Relaxed structures from a DFT study of an O vacancy in a stack of monoclinic HfO2(010) between Mo(110) electrodes

They can include metastable forms and reference structures, such as a clean host or a free molecule. Learned potentials proposed many of the starting structures, and made any amorphous part.

A periodic cell (Hf56Mo75O111), relaxed in r2SCAN:
242
Lattice="10.59 0 0 -1.6816 10.0883 0 0.6864 0.2743 29.7696" pbc="T T T"
Mo 1.247 3.592 0.022
Mo 6.815 7.621 0.014
Mo 9.147 2.898 0.06
Mo 1.404 6.317 0.108
Mo 1.701 8.901 0.06
Mo 9.009 0.204 0.162
Mo 6.688 5.012 0.156
Mo 4.966 0.586 2.131
Mo 2.743 5.294 2.142
Mo 3.026 7.984 2.148
Mo 7.619 1.236 2.164
Mo -0.194 1.918 2.232
Mo 2.47 2.596 2.189
Mo 5.175 3.266 2.15
Mo 7.924 3.958 2.18
Mo -0.023 4.602 2.197
Mo 5.409 5.941 2.178
Mo 8.165 6.68 2.202
Mo 0.263 7.265 2.193
Mo 5.709 8.65 2.164
Mo 8.45 9.34 2.201
Mo 0.552 9.992 2.174
Mo 8.873 0.24 4.411
Mo 1 0.914 4.394
Mo 3.711 1.592 4.366
Mo 6.423 2.269 4.369
Mo 9.121 2.934 4.404
Mo 1.254 3.606 4.385
Mo 3.962 4.282 4.365
Mo 6.671 4.962 4.399
Mo 9.385 5.616 4.421
Mo 1.501 6.277 4.375
Mo 4.225 6.97 4.376
Mo 6.943 7.639 4.378
Mo -0.945 8.315 4.43
Mo 1.775 8.981 4.356
Mo 4.479 9.659 4.391
Mo 2.972 7.953 6.529
Mo 4.952 0.555 6.569
Mo 7.663 1.261 6.585
Mo 10.361 1.91 6.624
Mo 2.529 2.613 6.567
Mo 5.204 3.276 6.586
Mo 7.909 3.952 6.632
Mo 0.024 4.618 6.609
Mo 2.723 5.284 6.566
Mo 5.469 5.978 6.603
Mo 0.294 7.323 6.599
Mo 5.698 8.649 6.631
Mo 8.409 9.312 6.638
Mo 0.558 10.017 6.601
Mo 8.131 6.626 6.689
Mo 4.052 7.03 8.642
Mo 1.1 0.92 8.675
Mo 6.364 2.246 8.676
Mo 9.176 2.874 8.748
Mo 1.794 8.971 8.689
Mo 8.772 0.202 8.801
Mo 3.808 1.667 8.839
Mo 1.381 3.54 8.751
Mo 3.938 4.341 8.793
Mo 9.515 5.606 8.752
Mo -0.942 8.326 8.811
Mo 4.551 9.707 8.773
Mo 6.45 5.031 8.891
Mo 1.434 6.173 8.894
Mo 7.034 7.634 8.932
O 3.493 8.561 10.257
O 6.834 3.487 10.368
O 9.426 4.23 10.386
O 0.494 9.163 10.378
O 9.071 1.479 10.511
O 6.71 6.263 10.675
O 3.582 1.449 10.836
O 1.551 6.469 10.944
Hf 0.019 2.643 11.31
Hf -0.219 7.361 11.332
Hf 5.03 7.429 11.256
Hf 5.247 2.549 11.395
Hf 2.685 4.901 11.608
Hf 7.909 4.79 11.724
Hf 2.083 9.75 11.746
Hf 7.443 9.9 11.79
O 0.267 0.816 12.27
O 5.539 0.752 12.289
O 4.43 5.861 12.318
O 9.645 5.888 12.454
O 1.353 3.537 12.632
O 6.058 8.524 12.669
O 3.982 3.461 12.816
O 6.609 3.487 12.849
O 9.279 3.419 12.86
O 3.342 8.437 12.939
O 0.676 8.464 12.856
O 8.13 0.847 13.228
O 2.89 0.783 13.291
O 7.146 5.895 13.292
O 1.946 5.828 13.385
Hf 0.146 4.861 13.902
Hf 5.39 4.874 13.906
Hf 4.691 9.846 13.875
Hf -0.596 9.862 13.87
Hf 2.756 2.554 14.296
Hf 8.029 2.589 14.328
Hf 7.263 7.629 14.34
Hf 1.994 7.607 14.361
O 6.272 1.523 14.93
O 0.972 1.562 14.876
O 5.397 6.651 14.918
O 0.146 6.592 14.97
O 8.687 8.984 15.302
O 1.519 3.951 15.434
O 4.163 3.967 15.356
O 9.463 3.977 15.366
O 3.392 9.031 15.411
O 6.041 9.019 15.418
O 6.797 3.98 15.466
O 0.729 9.008 15.472
O 8.936 1.549 15.844
O 3.627 1.563 15.861
O 2.802 6.598 15.927
O 8.096 6.588 15.869
Hf 0.119 2.582 16.461
Hf 5.409 2.575 16.479
Hf -0.704 7.622 16.491
Hf 4.581 7.626 16.509
Hf 2.828 4.819 16.92
Hf 8.123 4.828 16.92
Hf 2.007 9.88 16.918
Hf 7.303 9.889 16.906
O 10.764 0.815 17.505
O 4.618 5.852 17.54
O 5.452 0.836 17.556
O 9.898 5.865 17.554
O 1.413 3.441 17.946
O 4.063 3.441 18.044
O 6.707 3.436 17.962
O 9.36 3.432 18.021
O 0.583 8.483 17.969
O 5.873 8.495 17.951
O 8.515 8.492 18.017
O 3.228 8.494 18.063
O 8.102 0.818 18.435
O 7.251 5.867 18.448
O 2.812 0.822 18.453
O 1.974 5.859 18.466
Hf 0.196 4.837 19.071
Hf 5.487 4.834 19.079
Hf -0.643 9.882 19.063
Hf 4.646 9.88 19.081
Hf 2.776 2.577 19.514
Hf 8.077 2.58 19.499
Hf 1.932 7.619 19.519
Hf 7.225 7.621 19.501
O 1.008 1.55 20.114
O 0.164 6.593 20.135
O 5.45 6.593 20.139
O 6.312 1.54 20.151
O 9.494 3.974 20.523
O 8.65 9.008 20.515
O 1.562 3.974 20.633
O 4.207 3.972 20.565
O 6.853 3.97 20.627
O 0.705 9.016 20.635
O 3.358 9.014 20.563
O 6 9.004 20.638
O 8.967 1.541 21.009
O 8.098 6.586 21.032
O 3.652 1.558 21.058
O 2.806 6.59 21.068
Hf 0.144 2.594 21.655
Hf 5.442 2.586 21.669
Hf -0.728 7.631 21.658
Hf 4.575 7.611 21.688
Hf 2.866 4.839 22.123
Hf 8.142 4.833 22.096
Hf 1.997 9.876 22.099
Hf 7.287 9.879 22.075
O 5.452 0.835 22.735
O 10.761 0.813 22.679
O 4.646 5.853 22.743
O 9.922 5.855 22.692
O 6.751 3.436 23.134
O 9.385 3.418 23.138
O 1.469 3.467 23.135
O 0.544 8.508 23.145
O 3.19 8.489 23.238
O 5.828 8.483 23.176
O 8.479 8.472 23.172
O 4.112 3.452 23.263
O 8.097 0.785 23.611
O 2.88 0.782 23.689
O 2.021 5.884 23.694
O 7.289 5.869 23.677
Hf 0.21 4.872 24.23
Hf -0.71 9.897 24.244
Hf 5.535 4.822 24.299
Hf 4.588 9.895 24.265
Hf 8.168 2.55 24.655
Hf 2.848 2.56 24.687
Hf 1.848 7.657 24.711
Hf 7.181 7.654 24.688
O 1.075 1.598 25.168
O 0.087 6.64 25.245
O 6.414 1.497 25.364
O 5.404 6.588 25.355
O 9.527 3.995 25.573
O 8.519 9.063 25.643
O 6.936 3.884 25.786
O 4.313 4.027 25.838
O 3.227 9.059 25.772
O 1.621 3.93 25.901
O 0.559 8.98 25.873
O 5.871 8.984 25.891
O 9.247 1.486 26.089
O 3.882 1.669 26.243
O 2.687 6.653 26.335
O 7.99 6.682 26.309
Hf 4.445 7.662 26.806
Hf 0.345 2.558 26.892
Hf 9.732 7.683 26.869
Hf 5.693 2.556 26.993
Hf 8.294 4.827 27.159
Hf 2.968 4.853 27.197
Hf 1.568 10.137 27.232
Hf 7.003 10.052 27.216
O 1.512 1.025 27.604
O 10.046 5.823 27.624
O 7.218 1.322 27.914
O 9.343 3.257 27.927
O 4.548 5.991 28.052
O 6.649 4.101 28.294
O 8.53 9.063 28.302
O 4.971 0.348 28.378
Mo 1.724 1.288 29.635
Mo 10.075 6.016 29.614
Mo 5.05 9.988 29.553
Mo 4.593 4.484 29.656
Mo 5.003 7.296 29.706
Mo -0.27 8.575 29.697
Mo 4.355 1.883 29.764
Mo 7.193 2.494 29.75

A periodic cell (Hf56Mo75O111), relaxed in HSE06:
242
Lattice="10.59 0 0 -1.6816 10.0883 0 0.6864 0.2743 29.7696" pbc="T T T"
Mo 3.673 1.607 0.016
Mo 6.83 7.625 0.041
Mo 9.15 2.87 0.064
Mo 1.253 3.571 0.07
Mo 1.397 6.319 0.148
Mo 1.7 8.888 0.099
Mo 9.025 0.199 0.181
Mo 6.7 4.999 0.177
Mo 4.98 0.571 2.138
Mo 7.625 1.223 2.164
Mo -0.183 1.901 2.241
Mo 2.485 2.576 2.197
Mo 5.185 3.249 2.152
Mo 7.941 3.947 2.17
Mo -0.009 4.579 2.202
Mo 2.754 5.282 2.155
Mo 5.421 5.924 2.175
Mo 8.182 6.67 2.209
Mo 0.273 7.239 2.203
Mo 3.046 7.968 2.151
Mo 5.729 8.639 2.173
Mo 8.46 9.332 2.204
Mo 0.565 9.975 2.179
Mo 1.791 8.964 4.344
Mo 8.891 0.221 4.409
Mo 1.02 0.9 4.383
Mo 3.728 1.577 4.361
Mo 6.447 2.255 4.36
Mo 9.133 2.912 4.396
Mo 1.274 3.589 4.38
Mo 3.977 4.264 4.354
Mo 6.686 4.944 4.387
Mo 9.4 5.591 4.41
Mo 1.522 6.256 4.369
Mo 4.243 6.953 4.366
Mo 6.96 7.622 4.361
Mo -0.924 8.302 4.429
Mo 4.497 9.642 4.387
Mo 4.98 0.535 6.548
Mo 2.743 5.266 6.545
Mo 2.991 7.932 6.511
Mo 7.68 1.241 6.571
Mo 10.385 1.887 6.607
Mo 2.556 2.595 6.553
Mo 5.226 3.249 6.569
Mo 7.933 3.926 6.611
Mo 0.048 4.599 6.584
Mo 5.494 5.954 6.574
Mo 0.315 7.306 6.574
Mo 5.717 8.626 6.606
Mo 8.433 9.298 6.613
Mo 0.584 10.005 6.593
Mo 8.157 6.599 6.665
Mo 1.144 0.891 8.646
Mo 4.065 7.013 8.6
Mo 8.791 0.177 8.749
Mo 6.365 2.238 8.652
Mo 9.206 2.854 8.701
Mo 1.403 3.516 8.706
Mo 9.548 5.575 8.706
Mo -0.893 8.291 8.747
Mo 1.829 8.937 8.673
Mo 4.566 9.672 8.731
Mo 3.838 1.651 8.805
Mo 3.963 4.342 8.751
Mo 6.459 5 8.855
Mo 1.444 6.148 8.862
Mo 7.063 7.613 8.856
O 3.552 8.498 10.198
O 6.827 3.486 10.341
O 9.399 4.212 10.343
O 0.49 9.167 10.325
O 9.108 1.462 10.447
O 6.766 6.233 10.599
O 3.577 1.475 10.793
O 1.541 6.466 10.9
Hf 5.12 7.383 11.162
Hf 0.013 2.661 11.269
Hf -0.209 7.361 11.293
Hf 5.228 2.574 11.36
Hf 2.686 4.924 11.581
Hf 7.915 4.773 11.712
Hf 2.046 9.796 11.743
Hf 7.398 9.932 11.783
O 0.216 0.844 12.275
O 5.491 0.789 12.291
O 4.42 5.902 12.299
O 9.638 5.895 12.416
O 1.334 3.563 12.606
O 6.002 8.537 12.642
O 9.26 3.433 12.843
O 3.966 3.494 12.799
O 6.593 3.508 12.832
O 0.62 8.49 12.829
O 3.245 8.521 12.96
O 8.08 0.869 13.199
O 7.115 5.924 13.242
O 2.835 0.813 13.253
O 1.914 5.856 13.352
Hf 0.135 4.876 13.883
Hf 5.376 4.895 13.886
Hf -0.636 9.882 13.859
Hf 4.65 9.86 13.859
Hf 2.737 2.574 14.285
Hf 8.008 2.599 14.323
Hf 7.238 7.646 14.321
Hf 1.957 7.625 14.352
O 6.267 1.532 14.935
O 0.968 1.574 14.883
O 5.395 6.656 14.919
O 0.128 6.601 14.963
O 4.15 3.977 15.345
O 8.666 8.992 15.303
O 1.505 3.962 15.417
O 9.449 3.982 15.354
O 3.377 9.039 15.422
O 6.021 9.027 15.403
O 6.785 3.988 15.452
O 0.707 9.018 15.46
O 3.623 1.571 15.835
O 8.932 1.556 15.823
O 8.086 6.598 15.845
O 2.796 6.607 15.903
Hf 0.1 2.594 16.456
Hf 5.39 2.587 16.472
Hf -0.726 7.632 16.483
Hf 4.562 7.637 16.502
Hf 2.814 4.837 16.913
Hf 8.108 4.846 16.91
Hf 1.991 9.894 16.911
Hf 7.284 9.901 16.898
O 10.731 0.833 17.515
O 4.586 5.869 17.549
O 5.419 0.856 17.566
O 9.868 5.883 17.559
O 1.395 3.462 17.939
O 5.854 8.513 17.946
O 4.044 3.461 18.039
O 6.69 3.456 17.956
O 9.341 3.453 18.015
O 0.564 8.501 17.965
O 8.495 8.511 18.014
O 3.209 8.514 18.063
O 2.781 0.84 18.438
O 8.072 0.835 18.421
O 7.222 5.883 18.434
O 1.945 5.877 18.451
Hf 5.474 4.847 19.078
Hf 0.183 4.851 19.069
Hf -0.656 9.896 19.06
Hf 4.632 9.894 19.079
Hf 2.765 2.584 19.515
Hf 8.065 2.587 19.498
Hf 1.92 7.627 19.521
Hf 7.213 7.628 19.503
O 1.011 1.556 20.127
O 0.166 6.598 20.147
O 6.315 1.546 20.163
O 5.454 6.599 20.152
O 9.488 3.976 20.525
O 8.644 9.01 20.519
O 1.555 3.976 20.635
O 4.201 3.973 20.569
O 6.846 3.973 20.629
O 0.699 9.019 20.637
O 3.353 9.016 20.568
O 5.994 9.008 20.64
O 8.971 1.546 21.002
O 3.659 1.561 21.048
O 8.104 6.591 21.025
O 2.811 6.594 21.061
Hf 0.134 2.601 21.661
Hf 5.434 2.592 21.676
Hf -0.735 7.638 21.665
Hf 4.568 7.619 21.694
Hf 2.86 4.849 22.13
Hf 8.136 4.843 22.1
Hf 1.994 9.885 22.105
Hf 7.284 9.891 22.079
O 10.745 0.825 22.697
O 9.903 5.868 22.712
O 5.437 0.847 22.755
O 4.627 5.865 22.76
O 9.377 3.434 23.144
O 1.46 3.482 23.147
O 6.744 3.451 23.144
O 0.54 8.519 23.155
O 3.186 8.506 23.245
O 5.823 8.498 23.185
O 8.474 8.489 23.179
O 4.103 3.466 23.274
O 8.089 0.797 23.615
O 2.862 0.795 23.683
O 2.003 5.896 23.69
O 7.271 5.881 23.672
Hf 0.206 4.881 24.24
Hf 5.534 4.832 24.307
Hf -0.709 9.903 24.253
Hf 4.593 9.905 24.278
Hf 2.85 2.56 24.704
Hf 8.171 2.554 24.672
Hf 1.854 7.662 24.726
Hf 7.183 7.658 24.702
O 1.084 1.597 25.19
O 0.106 6.645 25.272
O 6.435 1.501 25.388
O 5.421 6.59 25.376
O 9.536 3.991 25.586
O 8.532 9.055 25.66
O 6.942 3.888 25.803
O 3.246 9.044 25.785
O 1.636 3.917 25.93
O 4.319 4.026 25.856
O 0.573 8.989 25.889
O 5.882 8.983 25.909
O 9.247 1.486 26.115
O 3.906 1.656 26.242
O 2.72 6.638 26.327
O 8.013 6.675 26.303
Hf 4.457 7.655 26.827
Hf 0.35 2.547 26.915
Hf 9.739 7.685 26.881
Hf 5.7 2.57 27.009
Hf 8.3 4.83 27.182
Hf 2.978 4.852 27.225
Hf 1.582 10.143 27.259
Hf 6.991 10.061 27.25
O 1.536 1.03 27.63
O 10.042 5.828 27.649
O 7.201 1.312 27.948
O 9.363 3.27 27.945
O 4.542 5.989 28.087
O 6.666 4.093 28.321
O 8.53 9.088 28.343
O 4.97 0.312 28.435
Mo 1.735 1.283 29.649
Mo 10.079 6.033 29.619
Mo 5.036 9.982 29.577
Mo 4.596 4.478 29.679
Mo 5.018 7.287 29.745
Mo -0.28 8.552 29.704
Mo 7.193 2.487 29.766
